Relaxed crystal structures

NiO2 (P-3m1), relaxed in r2SCAN+U:
{"group": "P-3m1", "cell": {"a": 2.774, "c": 4.622}, "sites": [["Ni", "1a", 0, 0, 0], ["O", "2d", "1/3", "2/3", 0.2042]]}

NaNi2O3 (P2/m), relaxed in r2SCAN+U:
{"group": "P2/m", "cell": {"a": 9.2, "b": 2.942, "c": 5.202, "beta": 126.23}, "sites": [["Ni", "1a", 0, 0, 0], ["Ni", "1f", 0, 0.5, 0.5], ["Ni", "2n", 0.3496, 0.5, 0.5219], ["Na", "2m", 0.3202, 0, -0.0149], ["O", "2n", 0.1365, 0.5, -0.0014], ["O", "1e", 0.5, 0.5, 0], ["O", "2m", 0.1467, 0, 0.449], ["O", "1g", 0.5, 0, 0.5]]}
